Relaxed structures from a DFT study of Ti(NEtMe)4 adsorbed on bare Cu(111)

They can include metastable forms and reference structures, such as a clean host or a free molecule. Learned potentials proposed many of the starting structures, and made any amorphous part.

A slab (C12Cu108H32N4Ti), relaxed in r2SCAN+rVV10 with the first 54 atoms held:
157
Lattice="13.0813 0 0 -6.5407 11.3288 0 0 0 30" pbc="T T F"
Cu 2.907 0 5
Cu 7.267 0 5
Cu 11.628 0 5
Cu 0.727 1.259 5
Cu 5.087 1.259 5
Cu 9.448 1.259 5
Cu -1.454 2.518 5
Cu 2.907 2.518 5
Cu 7.267 2.518 5
Cu 0.727 3.776 5
Cu 5.087 3.776 5
Cu 9.448 3.776 5
Cu -1.454 5.035 5
Cu 2.907 5.035 5
Cu 7.267 5.035 5
Cu -3.634 6.294 5
Cu 0.727 6.294 5
Cu 5.087 6.294 5
Cu -1.454 7.553 5
Cu 2.907 7.553 5
Cu 7.267 7.553 5
Cu -3.634 8.811 5
Cu 0.727 8.811 5
Cu 5.087 8.811 5
Cu -5.814 10.07 5
Cu -1.454 10.07 5
Cu 2.907 10.07 5
Cu 1.454 0 7.056
Cu 5.814 0 7.056
Cu 10.174 0 7.056
Cu -0.727 1.259 7.056
Cu 3.634 1.259 7.056
Cu 7.994 1.259 7.056
Cu 1.454 2.518 7.056
Cu 5.814 2.518 7.056
Cu 10.174 2.518 7.056
Cu -0.727 3.776 7.056
Cu 3.634 3.776 7.056
Cu 7.994 3.776 7.056
Cu -2.907 5.035 7.056
Cu 1.454 5.035 7.056
Cu 5.814 5.035 7.056
Cu -0.727 6.294 7.056
Cu 3.634 6.294 7.056
Cu 7.994 6.294 7.056
Cu -2.907 7.553 7.056
Cu 1.454 7.553 7.056
Cu 5.814 7.553 7.056
Cu -5.087 8.811 7.056
Cu -0.727 8.811 7.056
Cu 3.634 8.811 7.056
Cu -2.907 10.07 7.056
Cu 1.454 10.07 7.056
Cu 5.814 10.07 7.056
Cu 2.172 1.244 9.091
Cu 6.535 1.246 9.085
Cu 10.892 1.25 9.085
Cu -0.011 2.499 9.088
Cu 4.35 2.507 9.091
Cu 8.707 2.509 9.085
Cu 2.165 3.76 9.083
Cu 6.532 3.768 9.092
Cu 10.891 3.764 9.094
Cu -0.008 5.022 9.085
Cu 4.353 5.021 9.085
Cu 8.713 5.024 9.095
Cu -2.189 6.276 9.091
Cu 2.182 6.308 9.136
Cu 6.536 6.285 9.087
Cu 4.323 7.536 9.132
Cu 8.716 7.539 9.094
Cu 0.002 7.554 9.102
Cu -2.19 8.795 9.088
Cu 6.53 8.798 9.085
Cu 0.003 10.042 9.099
Cu -4.363 10.056 9.092
Cu 4.328 10.059 9.13
Cu -2.187 11.32 9.088
Cu 2.188 11.291 9.132
Cu 6.539 11.312 9.084
Cu 2.201 8.8 9.257
Cu 11.641 0.011 11.084
Cu 0.723 1.245 11.133
Cu 5.068 1.246 11.124
Cu 9.44 1.282 11.094
Cu 2.894 2.485 11.132
Cu 7.249 2.505 11.125
Cu 11.62 2.512 11.133
Cu 0.705 3.748 11.115
Cu 5.081 3.746 11.133
Cu 9.434 3.771 11.135
Cu -1.475 5.013 11.138
Cu 2.902 4.974 11.082
Cu 7.262 5.013 11.136
Cu 0.678 6.266 11.094
Cu 5.096 6.252 11.095
Cu 9.431 6.275 11.138
Cu -1.487 7.526 11.115
Cu 7.261 7.533 11.128
Cu -3.653 8.79 11.136
Cu 5.092 8.789 11.09
Cu 7.265 10.049 11.121
Cu -1.493 10.053 11.093
Cu -3.653 11.31 11.134
Cu 0.696 11.321 11.089
Cu 0.694 8.791 11.214
Cu 2.886 7.509 11.44
Cu 2.897 10.088 11.44
H 9.318 1.184 13.302
H 2.72 5.028 13.275
H -0.253 10.836 13.34
H 11.545 0.155 13.416
H 4.808 6.064 13.436
H 1.23 5.923 13.456
H 5.147 9.734 13.521
H -1.626 9.779 13.532
N 2.965 7.093 13.588
H -1.112 7.348 13.567
N 3.162 10.468 13.626
H 4.967 7.788 13.735
H 7.947 0.264 13.859
C 2.243 5.838 13.863
C 4.592 10.588 13.911
C 9.021 0.389 14.015
C 4.367 6.914 13.984
C -0.684 10.089 14.017
Ti 2.105 8.845 14.116
N 0.197 8.928 14.09
C -0.556 7.733 14.439
H 0.094 6.935 14.8
H 4.796 10.686 14.981
H 4.47 6.704 15.053
H 4.87 0.257 15.197
H -1.284 7.945 15.23
C 2.193 5.388 15.319
C 9.287 0.893 15.428
H 1.525 4.527 15.395
C -0.989 10.747 15.356
H 10.304 1.269 15.542
H 8.607 1.721 15.637
H 3.171 5.076 15.685
H 4.424 8.762 15.841
H -0.074 11.128 15.814
H 1.821 6.178 15.973
N 2.322 8.807 16.04
H -1.462 10.057 16.057
H 9.116 0.107 16.165
H 0.336 8.578 16.603
C 3.656 8.785 16.612
C 1.314 8.629 17.075
H 3.798 7.896 17.246
H 3.856 9.667 17.235
H 1.48 7.658 17.576
H 1.115 10.698 17.721
C 1.284 9.711 18.153
H 2.208 9.743 18.731
H 0.469 9.505 18.85

A slab (C12Cu108H32N4Ti), relaxed in r2SCAN+rVV10 with the first 54 atoms held:
157
Lattice="13.0813 0 0 -6.5407 11.3288 0 0 0 30" pbc="T T F"
Cu 2.907 0 5
Cu 7.267 0 5
Cu 11.628 0 5
Cu 0.727 1.259 5
Cu 5.087 1.259 5
Cu 9.448 1.259 5
Cu -1.454 2.518 5
Cu 2.907 2.518 5
Cu 7.267 2.518 5
Cu 0.727 3.776 5
Cu 5.087 3.776 5
Cu 9.448 3.776 5
Cu -1.454 5.035 5
Cu 2.907 5.035 5
Cu 7.267 5.035 5
Cu -3.634 6.294 5
Cu 0.727 6.294 5
Cu 5.087 6.294 5
Cu -1.454 7.553 5
Cu 2.907 7.553 5
Cu 7.267 7.553 5
Cu -3.634 8.811 5
Cu 0.727 8.811 5
Cu 5.087 8.811 5
Cu -5.814 10.07 5
Cu -1.454 10.07 5
Cu 2.907 10.07 5
Cu 1.454 0 7.056
Cu 5.814 0 7.056
Cu 10.174 0 7.056
Cu -0.727 1.259 7.056
Cu 3.634 1.259 7.056
Cu 7.994 1.259 7.056
Cu 1.454 2.518 7.056
Cu 5.814 2.518 7.056
Cu 10.174 2.518 7.056
Cu -0.727 3.776 7.056
Cu 3.634 3.776 7.056
Cu 7.994 3.776 7.056
Cu -2.907 5.035 7.056
Cu 1.454 5.035 7.056
Cu 5.814 5.035 7.056
Cu -0.727 6.294 7.056
Cu 3.634 6.294 7.056
Cu 7.994 6.294 7.056
Cu -2.907 7.553 7.056
Cu 1.454 7.553 7.056
Cu 5.814 7.553 7.056
Cu -5.087 8.811 7.056
Cu -0.727 8.811 7.056
Cu 3.634 8.811 7.056
Cu -2.907 10.07 7.056
Cu 1.454 10.07 7.056
Cu 5.814 10.07 7.056
Cu 2.173 1.245 9.097
Cu 6.532 1.247 9.095
Cu 10.893 1.244 9.087
Cu -0.007 2.504 9.092
Cu 4.349 2.505 9.096
Cu 8.711 2.508 9.092
Cu 2.17 3.762 9.096
Cu 6.528 3.762 9.089
Cu 10.892 3.762 9.095
Cu -0.007 5.018 9.093
Cu 4.349 5.019 9.085
Cu 8.716 5.024 9.093
Cu -2.185 6.278 9.094
Cu 2.181 6.29 9.105
Cu 6.533 6.28 9.087
Cu -0.007 7.537 9.089
Cu 8.718 7.541 9.088
Cu -2.186 8.798 9.09
Cu 2.18 8.799 9.114
Cu 6.505 8.799 9.144
Cu -4.367 10.055 9.091
Cu -0.009 10.06 9.089
Cu -2.189 11.318 9.095
Cu 2.18 11.305 9.108
Cu 6.533 11.317 9.089
Cu 4.363 7.564 9.154
Cu 4.357 10.032 9.167
Cu 11.625 0.002 11.111
Cu 5.069 1.243 11.133
Cu 0.719 1.25 11.134
Cu 9.434 1.256 11.108
Cu 2.894 2.498 11.141
Cu 7.253 2.5 11.132
Cu 11.623 2.509 11.129
Cu 5.076 3.747 11.136
Cu 0.716 3.755 11.139
Cu 9.439 3.759 11.138
Cu -1.466 5.013 11.137
Cu 2.895 5.007 11.126
Cu 7.265 4.996 11.116
Cu 5.073 6.242 11.095
Cu 0.705 6.265 11.112
Cu 9.448 6.267 11.136
Cu -1.474 7.533 11.127
Cu 7.286 7.518 11.091
Cu -3.638 8.794 11.131
Cu 0.701 8.798 11.105
Cu -1.474 10.049 11.127
Cu -5.805 10.071 11.108
Cu -3.639 11.316 11.138
Cu 0.703 11.314 11.121
Cu 2.892 7.542 11.173
Cu 2.88 10.052 11.202
Cu 5.076 8.796 11.476
H 7.141 7.423 13.234
H 0.725 6.609 13.318
H 5.623 6.553 13.375
H 9.17 1.234 13.514
H 2.798 5.395 13.532
H 7.258 9.755 13.489
H 0.057 10.588 13.538
H 10.792 0.576 13.568
N 5.462 8.629 13.611
H 0.664 8.31 13.728
C 6.2 7.372 13.822
H 5.827 10.708 13.85
C 6.308 9.75 14.05
C 9.841 0.586 14.105
H 7.012 0.869 14.127
C 0.994 7.339 14.111
N 2.44 7.349 14.249
N 2.765 10.585 14.26
C 2.983 6.016 14.426
Ti 3.599 8.86 14.41
C 0.323 11.16 14.433
H 4.062 6.043 14.584
H 9.989 1.079 15.079
H -0.856 7.003 15.143
H 6.549 9.69 15.115
C 1.564 10.581 15.097
H -0.528 11.129 15.117
H 7.118 6.051 15.222
H 2.537 5.501 15.285
C 6.584 7.003 15.251
C 0.212 6.982 15.369
H 1.354 9.551 15.408
H 0.453 5.981 15.729
H 7.248 7.74 15.704
H 5.712 6.892 15.895
H 1.779 11.133 16.026
H 0.408 7.693 16.174
H 4.807 10.808 16.151
N 3.973 8.878 16.3
H 3.375 6.944 16.763
C 4.529 10.073 16.907
C 3.702 7.845 17.282
H 5.436 9.836 17.485
H 3.826 10.563 17.591
H 4.636 7.585 17.81
H 1.729 8.554 17.836
C 2.648 8.223 18.323
H 2.413 7.36 18.948
H 2.991 9.023 18.98

A slab (C12Cu108H32N4Ti), relaxed in r2SCAN+rVV10 with the first 54 atoms held:
157
Lattice="13.0813 0 0 -6.5407 11.3288 0 0 0 30" pbc="T T F"
Cu 2.907 0 5
Cu 7.267 0 5
Cu 11.628 0 5
Cu 0.727 1.259 5
Cu 5.087 1.259 5
Cu 9.448 1.259 5
Cu -1.454 2.518 5
Cu 2.907 2.518 5
Cu 7.267 2.518 5
Cu 0.727 3.776 5
Cu 5.087 3.776 5
Cu 9.448 3.776 5
Cu -1.454 5.035 5
Cu 2.907 5.035 5
Cu 7.267 5.035 5
Cu -3.634 6.294 5
Cu 0.727 6.294 5
Cu 5.087 6.294 5
Cu -1.454 7.553 5
Cu 2.907 7.553 5
Cu 7.267 7.553 5
Cu -3.634 8.811 5
Cu 0.727 8.811 5
Cu 5.087 8.811 5
Cu -5.814 10.07 5
Cu -1.454 10.07 5
Cu 2.907 10.07 5
Cu 1.454 0 7.056
Cu 5.814 0 7.056
Cu 10.174 0 7.056
Cu -0.727 1.259 7.056
Cu 3.634 1.259 7.056
Cu 7.994 1.259 7.056
Cu 1.454 2.518 7.056
Cu 5.814 2.518 7.056
Cu 10.174 2.518 7.056
Cu -0.727 3.776 7.056
Cu 3.634 3.776 7.056
Cu 7.994 3.776 7.056
Cu -2.907 5.035 7.056
Cu 1.454 5.035 7.056
Cu 5.814 5.035 7.056
Cu -0.727 6.294 7.056
Cu 3.634 6.294 7.056
Cu 7.994 6.294 7.056
Cu -2.907 7.553 7.056
Cu 1.454 7.553 7.056
Cu 5.814 7.553 7.056
Cu -5.087 8.811 7.056
Cu -0.727 8.811 7.056
Cu 3.634 8.811 7.056
Cu -2.907 10.07 7.056
Cu 1.454 10.07 7.056
Cu 5.814 10.07 7.056
Cu 2.175 1.247 9.093
Cu 6.534 1.242 9.094
Cu 10.889 1.244 9.083
Cu -0.008 2.504 9.084
Cu 4.356 2.5 9.093
Cu 8.722 2.517 9.099
Cu 2.179 3.765 9.083
Cu 6.536 3.758 9.083
Cu -0.039 5.024 9.135
Cu 4.357 5.02 9.086
Cu 8.73 5.04 9.145
Cu 2.177 6.28 9.086
Cu 6.534 6.28 9.083
Cu -0.011 7.54 9.085
Cu 4.354 7.544 9.092
Cu 8.733 7.513 9.137
Cu -2.187 8.796 9.086
Cu 2.173 8.798 9.096
Cu 6.533 8.804 9.085
Cu -4.371 10.058 9.09
Cu -0.008 10.058 9.09
Cu 4.349 10.058 9.095
Cu -2.189 11.313 9.095
Cu 2.17 11.314 9.094
Cu 6.529 11.317 9.089
Cu -2.179 3.786 9.151
Cu -2.201 6.252 9.221
Cu 0.722 1.224 11.12
Cu 5.078 1.238 11.133
Cu 9.435 1.23 11.12
Cu 2.909 2.492 11.134
Cu 7.254 2.494 11.116
Cu 11.617 2.465 11.095
Cu 0.752 3.736 11.081
Cu 5.068 3.755 11.123
Cu 2.906 5.016 11.125
Cu 7.233 5.003 11.091
Cu 0.744 6.296 11.086
Cu 5.061 6.274 11.117
Cu 2.905 7.542 11.134
Cu -1.446 7.573 11.112
Cu 7.223 7.55 11.084
Cu -3.639 8.823 11.1
Cu 0.725 8.811 11.129
Cu 5.067 8.8 11.135
Cu -1.455 10.068 11.134
Cu 2.895 10.054 11.14
Cu 7.252 10.057 11.129
Cu -3.642 11.32 11.137
Cu 0.718 11.312 11.139
Cu 5.077 11.302 11.135
Cu 9.434 3.755 11.171
Cu -1.441 4.996 11.44
Cu 9.419 6.28 11.427
H -3.852 8.641 13.183
H 0.774 6.086 13.313
H -0.695 2.868 13.364
H 0.768 3.815 13.434
H 7.095 7.267 13.386
H 6.57 3.388 13.523
H 7.276 5.517 13.51
N -0.995 4.943 13.556
H 9.078 1.453 13.683
N 9.09 6.59 13.653
H -0.662 7.038 13.669
H 10.709 2.062 13.836
C -0.236 3.715 13.884
C -0.16 6.098 13.904
C 7.653 6.465 13.899
C -3.543 7.948 13.995
H -2.45 7.975 13.975
H 6.931 1.795 14.18
C 9.733 2.068 14.319
Ti -2.892 5.029 14.254
C 6.768 2.84 14.45
N 9.22 3.413 14.47
H 0.128 6.097 14.959
H 7.409 6.535 14.968
H 5.869 2.89 15.067
C 7.952 3.431 15.2
H 7.958 8.838 15.189
H 9.82 1.569 15.297
C -4.085 8.524 15.299
C -0.085 3.374 15.362
H 0.592 2.522 15.453
H 7.728 4.46 15.488
H -3.501 9.407 15.567
H -1.039 3.097 15.811
H -1.637 7.284 15.815
H 0.336 4.199 15.939
H 8.09 2.875 16.141
N -2.567 5.408 16.126
H -4.027 7.806 16.117
C -1.829 6.563 16.607
H 9.973 3.522 16.841
H -0.86 6.261 17.03
C 10.251 4.499 17.236
H -2.371 7.096 17.397
H 8.223 5.136 17.664
H -1.897 4.349 17.802
C 9.163 4.981 18.194
H 9.434 5.916 18.685
H 8.995 4.237 18.976

A slab (C12Cu108H32N4Ti), relaxed in r2SCAN+rVV10 with the first 54 atoms held:
157
Lattice="13.0813 0 0 -6.5407 11.3288 0 0 0 30" pbc="T T F"
Cu 2.907 0 5
Cu 7.267 0 5
Cu 11.628 0 5
Cu 0.727 1.259 5
Cu 5.087 1.259 5
Cu 9.448 1.259 5
Cu -1.454 2.518 5
Cu 2.907 2.518 5
Cu 7.267 2.518 5
Cu 0.727 3.776 5
Cu 5.087 3.776 5
Cu 9.448 3.776 5
Cu -1.454 5.035 5
Cu 2.907 5.035 5
Cu 7.267 5.035 5
Cu -3.634 6.294 5
Cu 0.727 6.294 5
Cu 5.087 6.294 5
Cu -1.454 7.553 5
Cu 2.907 7.553 5
Cu 7.267 7.553 5
Cu -3.634 8.811 5
Cu 0.727 8.811 5
Cu 5.087 8.811 5
Cu -5.814 10.07 5
Cu -1.454 10.07 5
Cu 2.907 10.07 5
Cu 1.454 0 7.056
Cu 5.814 0 7.056
Cu 10.174 0 7.056
Cu -0.727 1.259 7.056
Cu 3.634 1.259 7.056
Cu 7.994 1.259 7.056
Cu 1.454 2.518 7.056
Cu 5.814 2.518 7.056
Cu 10.174 2.518 7.056
Cu -0.727 3.776 7.056
Cu 3.634 3.776 7.056
Cu 7.994 3.776 7.056
Cu -2.907 5.035 7.056
Cu 1.454 5.035 7.056
Cu 5.814 5.035 7.056
Cu -0.727 6.294 7.056
Cu 3.634 6.294 7.056
Cu 7.994 6.294 7.056
Cu -2.907 7.553 7.056
Cu 1.454 7.553 7.056
Cu 5.814 7.553 7.056
Cu -5.087 8.811 7.056
Cu -0.727 8.811 7.056
Cu 3.634 8.811 7.056
Cu -2.907 10.07 7.056
Cu 1.454 10.07 7.056
Cu 5.814 10.07 7.056
Cu 2.172 1.247 9.1
Cu 6.531 1.244 9.098
Cu 10.89 1.244 9.097
Cu -0.007 2.504 9.099
Cu 4.352 2.503 9.099
Cu 8.71 2.501 9.097
Cu 2.176 3.762 9.098
Cu 6.534 3.764 9.106
Cu 10.895 3.763 9.099
Cu -0.007 5.022 9.104
Cu 4.354 5.019 9.098
Cu 8.712 5.023 9.104
Cu -2.183 6.279 9.101
Cu 2.175 6.281 9.101
Cu 6.535 6.279 9.107
Cu -0.005 7.54 9.099
Cu 4.354 7.54 9.098
Cu 8.709 7.542 9.103
Cu -2.187 8.801 9.095
Cu 2.174 8.799 9.1
Cu 6.532 8.8 9.101
Cu -4.369 10.059 9.1
Cu -0.007 10.058 9.098
Cu 4.35 10.06 9.097
Cu -2.19 11.317 9.099
Cu 2.171 11.315 9.1
Cu 6.531 11.319 9.098
Cu 0.717 1.238 11.143
Cu 5.076 1.24 11.14
Cu 9.436 1.236 11.142
Cu 2.897 2.495 11.144
Cu 7.254 2.489 11.139
Cu 11.619 2.484 11.13
Cu 0.725 3.75 11.133
Cu 9.435 3.744 11.122
Cu 5.071 3.753 11.139
Cu -1.463 5.009 11.14
Cu 2.894 5.013 11.143
Cu 0.719 6.277 11.137
Cu 5.063 6.271 11.129
Cu 9.443 6.285 11.127
Cu -1.463 7.544 11.13
Cu 2.894 7.535 11.141
Cu 7.248 7.541 11.141
Cu -3.64 8.8 11.135
Cu 0.718 8.799 11.135
Cu 5.065 8.799 11.13
Cu -1.462 10.056 11.135
Cu 2.893 10.053 11.143
Cu 7.257 10.061 11.135
Cu -3.645 11.313 11.141
Cu 0.715 11.31 11.142
Cu 5.075 11.308 11.141
Cu 7.259 5.01 11.153
H -1.662 4.861 13.126
H 7.701 5.054 13.205
H 6.942 7.453 13.159
H -0.225 6.862 13.427
H -1.665 10.957 13.822
H -2.781 8.801 13.875
H -0.681 2.906 14.269
H 0.428 4.272 14.297
C -1.679 4.81 14.257
C 7.657 5.19 14.328
H 5.49 5.408 14.254
C 7.189 7.543 14.254
H 7.607 8.538 14.402
H -3.89 10.039 14.442
H 6.059 3.767 14.527
H 10.447 4.327 14.491
C -0.459 6.873 14.515
C -0.527 3.907 14.679
H 8.37 4.46 14.725
N 8.103 6.518 14.655
C -2.97 9.493 14.716
C 6.248 4.815 14.771
N -1.674 6.146 14.784
H 6.216 7.491 14.761
H -0.558 7.914 14.821
C -1.823 10.494 14.801
H 0.413 6.447 15.026
H -0.89 10.015 15.105
H -2.047 11.293 15.51
Ti -3.288 6.845 15.586
H -0.465 3.834 15.768
H 6.128 4.954 15.848
N -3.186 8.705 15.921
H 10.258 3.297 16.818
H -4.322 10.169 16.925
C -3.485 9.478 17.104
N 9.615 5.95 17.258
H -2.628 10.078 17.434
H -1.502 5.326 17.465
H 7.671 6.713 17.461
C 10.316 3.629 17.857
C -2.472 5.126 17.925
H -3.758 8.81 17.921
H 7.843 5.053 18.029
C 8.352 6.024 17.967
H 9.373 3.379 18.345
H 11.106 3.061 18.352
H -2.394 5.434 18.979
H 8.497 6.388 18.994

The free adsorbate (C12H32N4Ti), relaxed in r2SCAN+rVV10:
49
C12H32N4Ti
Ti 0.028 -0.215 -0.108
C -3.036 1.428 -1.622
C -2.316 0.098 -1.833
N -1.798 -0.488 -0.607
C -2.806 -1.135 0.202
H -3.883 1.321 -0.943
H -2.343 2.156 -1.196
H -3.414 1.821 -2.568
H -1.484 0.255 -2.528
H -2.994 -0.619 -2.321
H -3.296 -1.949 -0.352
H -2.351 -1.566 1.096
H -3.596 -0.445 0.531
C 1.894 3.234 0.414
C 0.537 2.735 -0.08
N 0.598 1.487 -0.814
C 1.119 1.637 -2.156
H 1.784 4.162 0.98
H 2.574 3.431 -0.416
H 2.355 2.486 1.061
H -0.124 2.606 0.784
H 0.069 3.512 -0.707
H 2.141 2.041 -2.174
H 0.491 2.316 -2.754
H 1.143 0.671 -2.664
C 0.011 1.458 3.506
C -0.7 0.471 2.583
N 0.186 -0.366 1.793
C 0.971 -1.293 2.575
H 0.591 0.938 4.269
H 0.692 2.095 2.94
H -0.714 2.094 4.018
H -1.355 1.026 1.897
H -1.37 -0.166 3.186
H 1.511 -1.974 1.915
H 0.33 -1.901 3.233
H 1.71 -0.792 3.214
C 0.821 -4.072 -1.078
C 0.62 -2.724 -1.767
N 1.027 -1.591 -0.961
C 2.461 -1.445 -0.809
H 0.476 -4.886 -1.719
H 1.872 -4.255 -0.849
H 0.258 -4.105 -0.144
H -0.438 -2.599 -2.009
H 1.174 -2.718 -2.72
H 2.69 -0.528 -0.255
H 2.92 -2.276 -0.258
H 2.964 -1.373 -1.785

A slab (C12Cu108H32N4Ti), relaxed in rev-vdW-DF2 with the first 54 atoms held:
157
Lattice="13.2553 0 0 -6.6277 11.4794 0 0 0 30.399" pbc="T T F"
Cu 2.946 0 5.066
Cu 7.364 0 5.066
Cu 11.783 0 5.066
Cu 0.737 1.276 5.066
Cu 5.155 1.276 5.066
Cu 9.574 1.276 5.066
Cu -1.473 2.551 5.066
Cu 2.946 2.551 5.066
Cu 7.364 2.551 5.066
Cu 0.737 3.826 5.066
Cu 5.155 3.826 5.066
Cu 9.574 3.826 5.066
Cu -1.473 5.102 5.066
Cu 2.946 5.102 5.066
Cu 7.364 5.102 5.066
Cu -3.682 6.378 5.066
Cu 0.737 6.378 5.066
Cu 5.155 6.378 5.066
Cu -1.473 7.654 5.066
Cu 2.946 7.654 5.066
Cu 7.364 7.654 5.066
Cu -3.682 8.928 5.066
Cu 0.737 8.928 5.066
Cu 5.155 8.928 5.066
Cu -5.891 10.204 5.066
Cu -1.473 10.204 5.066
Cu 2.946 10.204 5.066
Cu 1.473 0 7.15
Cu 5.891 0 7.15
Cu 10.309 0 7.15
Cu -0.737 1.276 7.15
Cu 3.682 1.276 7.15
Cu 8.1 1.276 7.15
Cu 1.473 2.551 7.15
Cu 5.891 2.551 7.15
Cu 10.309 2.551 7.15
Cu -0.737 3.826 7.15
Cu 3.682 3.826 7.15
Cu 8.1 3.826 7.15
Cu -2.946 5.102 7.15
Cu 1.473 5.102 7.15
Cu 5.891 5.102 7.15
Cu -0.737 6.378 7.15
Cu 3.682 6.378 7.15
Cu 8.1 6.378 7.15
Cu -2.946 7.654 7.15
Cu 1.473 7.654 7.15
Cu 5.891 7.654 7.15
Cu -5.155 8.928 7.15
Cu -0.737 8.928 7.15
Cu 3.682 8.928 7.15
Cu -2.946 10.204 7.15
Cu 1.473 10.204 7.15
Cu 5.891 10.204 7.15
Cu 2.198 1.256 9.212
Cu 6.619 1.258 9.205
Cu 11.034 1.262 9.202
Cu -0.014 2.528 9.21
Cu 4.405 2.535 9.212
Cu 8.82 2.537 9.205
Cu 2.191 3.805 9.201
Cu 6.617 3.812 9.213
Cu 11.033 3.81 9.214
Cu -0.011 5.084 9.204
Cu 4.408 5.082 9.201
Cu 8.826 5.085 9.215
Cu -2.221 6.355 9.21
Cu 6.621 6.363 9.206
Cu 4.377 7.631 9.249
Cu 8.828 7.634 9.215
Cu 0 7.65 9.219
Cu -2.223 8.907 9.205
Cu 6.614 8.91 9.204
Cu -4.425 10.185 9.213
Cu 0.002 10.171 9.216
Cu 4.382 10.187 9.246
Cu -2.22 11.466 9.206
Cu 6.623 11.458 9.203
Cu 2.209 6.39 9.256
Cu 2.215 11.435 9.25
Cu 2.231 8.911 9.377
Cu 11.785 -0.001 11.226
Cu 9.56 1.286 11.241
Cu 2.937 5.036 11.225
Cu 0.685 6.343 11.241
Cu 5.155 6.329 11.238
Cu 5.147 8.898 11.238
Cu -1.515 10.177 11.236
Cu 0.703 11.462 11.239
Cu 0.726 1.252 11.285
Cu 5.132 1.253 11.276
Cu 2.927 2.512 11.284
Cu 7.341 2.527 11.278
Cu 11.769 2.535 11.285
Cu 0.711 3.792 11.267
Cu 5.143 3.789 11.284
Cu 9.554 3.81 11.286
Cu -1.499 5.072 11.288
Cu 7.351 5.072 11.287
Cu 9.551 6.351 11.289
Cu -1.509 7.62 11.262
Cu 7.349 7.625 11.279
Cu -3.707 8.899 11.287
Cu 7.353 10.175 11.272
Cu -3.705 11.452 11.285
Cu 0.703 8.899 11.355
Cu 2.916 7.605 11.62
Cu 2.924 10.208 11.604
H 9.507 1.154 13.524
H 2.743 5.127 13.47
H 11.68 0.083 13.61
H 4.835 6.152 13.635
H -0.162 10.967 13.588
H 1.244 6.027 13.656
H 5.167 9.8 13.719
H -1.568 9.923 13.685
N 2.992 7.192 13.822
H -1.132 7.502 13.751
N 3.191 10.576 13.875
H 5.007 7.882 13.958
H 8.088 0.282 14.075
C 2.261 5.933 14.073
C 4.633 10.671 14.123
C 9.17 0.373 14.245
C 4.4 7.001 14.203
C -0.644 10.213 14.234
N 0.217 9.035 14.337
Ti 2.132 8.948 14.365
C -0.566 7.843 14.644
H 0.067 7.012 14.98
H 4.872 10.77 15.196
H 4.515 6.775 15.276
H 4.921 0.222 15.377
H -1.299 8.043 15.447
C 2.196 5.455 15.526
H 1.554 4.562 15.573
C -1.024 10.859 15.566
C 9.431 0.88 15.664
H 10.472 1.203 15.804
H 8.788 1.754 15.849
H 3.184 5.17 15.912
H 4.461 8.861 16.104
H -0.134 11.244 16.083
H 1.777 6.223 16.192
H -1.538 10.154 16.238
N 2.348 8.893 16.298
H 9.197 0.11 16.412
H 0.349 8.639 16.847
C 3.684 8.871 16.878
C 1.331 8.706 17.329
H 3.829 7.97 17.508
H 3.879 9.753 17.517
H 1.507 7.731 17.838
H 1.096 10.785 17.965
C 1.276 9.795 18.406
H 2.2 9.844 18.998
H 0.451 9.579 19.101
